Relaxed surfaces of SiLiPd2 (Fm-3m)

Miller indices refer to the conventional cell with roughly a = 5.9 Å. A slab's termination, or an adsorbate's site, needn't be the most stable one. Unless it was free, the lattice is the bulk crystal's, which may come from another functional.

A (110) slab (7 Li, 14 Pd and 7 Si atoms), relaxed in r2SCAN:
28
Lattice="4.1748 0 0 0 5.904 0 0 0 26.8043" pbc="T T F"
Li 0 2.952 6.604
Si 0 0 7.222
Pd 2.087 1.38 7.303
Pd 2.087 4.524 7.303
Pd 0 1.503 9.243
Si 2.087 2.952 9.18
Pd 0 4.401 9.243
Li 2.087 0 9.317
Si 0 0 11.314
Pd 2.087 1.488 11.306
Li 0 2.952 11.333
Pd 2.087 4.416 11.306
Li 2.087 0 13.402
Pd 0 1.478 13.402
Si 2.087 2.952 13.402
Pd 0 4.426 13.402
Si 0 0 15.49
Pd 2.087 1.488 15.498
Li 0 2.952 15.471
Pd 2.087 4.416 15.498
Li 2.087 0 17.487
Pd 0 1.503 17.561
Si 2.087 2.952 17.624
Pd 0 4.401 17.561
Pd 2.087 1.38 19.502
Pd 2.087 4.524 19.502
Si 0 0 19.582
Li 0 2.952 20.2

A (111) slab (5 Li, 10 Pd and 5 Si atoms), relaxed in r2SCAN with the first 10 atoms held:
20
Lattice="4.1748 0 0 -2.0874 3.6154 0 0 0 30.4712" pbc="T T F"
Si 0 2.41 11.401
Pd 2.087 1.205 12.253
Li 0 0 13.105
Pd 0 2.41 13.957
Si 2.087 1.205 14.81
Pd 0 0 15.662
Li 0 2.41 16.514
Pd 2.087 1.205 17.366
Si 0 0 18.218
Pd 0 2.41 19.07
Pd 2.087 1.205 7.358
Si 0 0 8.019
Pd 0 2.41 8.786
Li 2.087 1.205 9.757
Pd 0 0 10.536
Li 2.087 1.205 19.837
Pd 0 0 20.744
Si 0 2.41 21.714
Pd 2.087 1.205 22.231
Li 0 0 23.44

A (331) slab (16 Li, 32 Pd and 16 Si atoms), relaxed in r2SCAN:
64
Lattice="4.1748 0 0 0 18.1974 0 0 0 25.1158" pbc="T T F"
Li 0 2.958 7.043
Pd 2.087 1.335 7.741
Pd 0 10.451 7.719
Si 0 0 7.924
Li 0 15.207 7.928
Li 2.087 6.122 7.959
Si 2.087 9.101 7.957
Pd 0 7.758 8.311
Pd 2.087 16.848 8.296
Pd 0 4.785 9.009
Pd 2.087 13.806 8.961
Si 2.087 3.411 9.08
Si 0 12.446 9.154
Pd 0 1.962 9.521
Pd 2.087 11.054 9.507
Li 2.087 0.479 9.975
Li 0 9.585 9.967
Pd 0 17.214 10.225
Pd 2.087 8.123 10.252
Si 0 6.727 10.517
Si 2.087 15.764 10.452
Pd 0 14.371 10.813
Pd 2.087 5.306 10.876
Li 0 3.833 11.291
Li 2.087 12.924 11.26
Pd 2.087 2.442 11.504
Pd 0 11.524 11.53
Si 0 0.956 11.879
Si 2.087 10.05 11.879
Pd 2.087 17.688 12.236
Pd 0 8.613 12.27
Li 0 16.262 12.532
Li 2.087 7.203 12.584
Pd 2.087 14.852 12.846
Pd 0 5.777 12.88
Si 2.087 4.311 13.237
Si 0 13.415 13.237
Pd 0 2.826 13.611
Pd 2.087 11.941 13.586
Li 2.087 1.434 13.825
Li 0 10.541 13.855
Pd 0 18.159 14.24
Pd 2.087 9.094 14.302
Si 2.087 16.738 14.599
Si 0 7.701 14.664
Pd 2.087 6.251 14.89
Pd 0 15.342 14.864
Li 0 4.788 15.141
Li 2.087 13.88 15.149
Pd 2.087 3.306 15.595
Pd 0 12.411 15.609
Si 0 1.856 16.036
Si 2.087 11.019 15.962
Pd 2.087 0.482 16.107
Pd 0 9.659 16.154
Pd 0 6.617 16.82
Pd 2.087 15.707 16.804
Si 2.087 5.268 17.191
Li 2.087 8.258 17.188
Si 0 14.364 17.159
Li 0 17.343 17.156
Pd 0 3.932 17.375
Pd 2.087 13.014 17.397
Li 2.087 2.31 18.073

A (210) slab (16 Li, 32 Pd and 16 Si atoms), relaxed in r2SCAN:
64
Lattice="5.904 0 0 0 13.2018 0 0 0 24.8414" pbc="T T F"
Li 2.952 0.081 6.838
Si 0 13.023 7.366
Li 0 2.62 7.728
Li 2.952 8.965 7.73
Pd 1.5 4.749 7.968
Pd 4.404 4.749 7.968
Pd 1.437 11.231 7.999
Pd 4.467 11.231 7.999
Si 2.952 2.883 8.497
Si 0 9.316 8.604
Pd 1.5 0.793 9.036
Pd 4.404 0.793 9.036
Pd 1.409 7.376 9.2
Pd 4.495 7.376 9.2
Si 0 5.352 9.727
Li 2.952 5.36 9.831
Si 2.952 11.987 9.753
Li 0 11.973 9.884
Pd 1.439 3.284 10.425
Pd 4.465 3.284 10.425
Pd 1.515 9.922 10.497
Pd 4.389 9.922 10.497
Si 0 1.298 11.045
Li 2.952 1.347 11.098
Si 2.952 7.888 11.06
Li 0 7.957 11.167
Pd 1.449 5.916 11.763
Pd 4.455 5.916 11.763
Pd 1.494 12.559 11.773
Pd 4.41 12.559 11.773
Li 0 3.935 12.387
Si 2.952 3.936 12.382
Si 0 10.586 12.459
Li 2.952 10.587 12.455
Pd 1.458 1.963 13.068
Pd 4.446 1.963 13.068
Pd 1.503 8.606 13.079
Pd 4.401 8.606 13.079
Li 2.952 6.564 13.674
Li 0 13.175 13.744
Si 2.952 0.022 13.796
Si 0 6.634 13.781
Pd 1.437 4.6 14.344
Pd 4.467 4.6 14.344
Pd 1.513 11.238 14.416
Pd 4.391 11.238 14.416
Li 2.952 2.549 14.958
Li 0 9.162 15.011
Si 0 2.535 15.088
Si 2.952 9.17 15.115
Pd 1.543 7.146 15.641
Pd 4.361 7.146 15.641
Pd 1.452 0.527 15.805
Pd 4.452 0.527 15.805
Si 2.952 5.206 16.238
Si 0 11.639 16.345
Pd 1.515 3.291 16.842
Pd 4.389 3.291 16.842
Pd 1.452 9.772 16.873
Pd 4.452 9.772 16.873
Li 0 5.557 17.111
Li 2.952 11.902 17.113
Si 2.952 1.499 17.476
Li 0 1.239 18.003
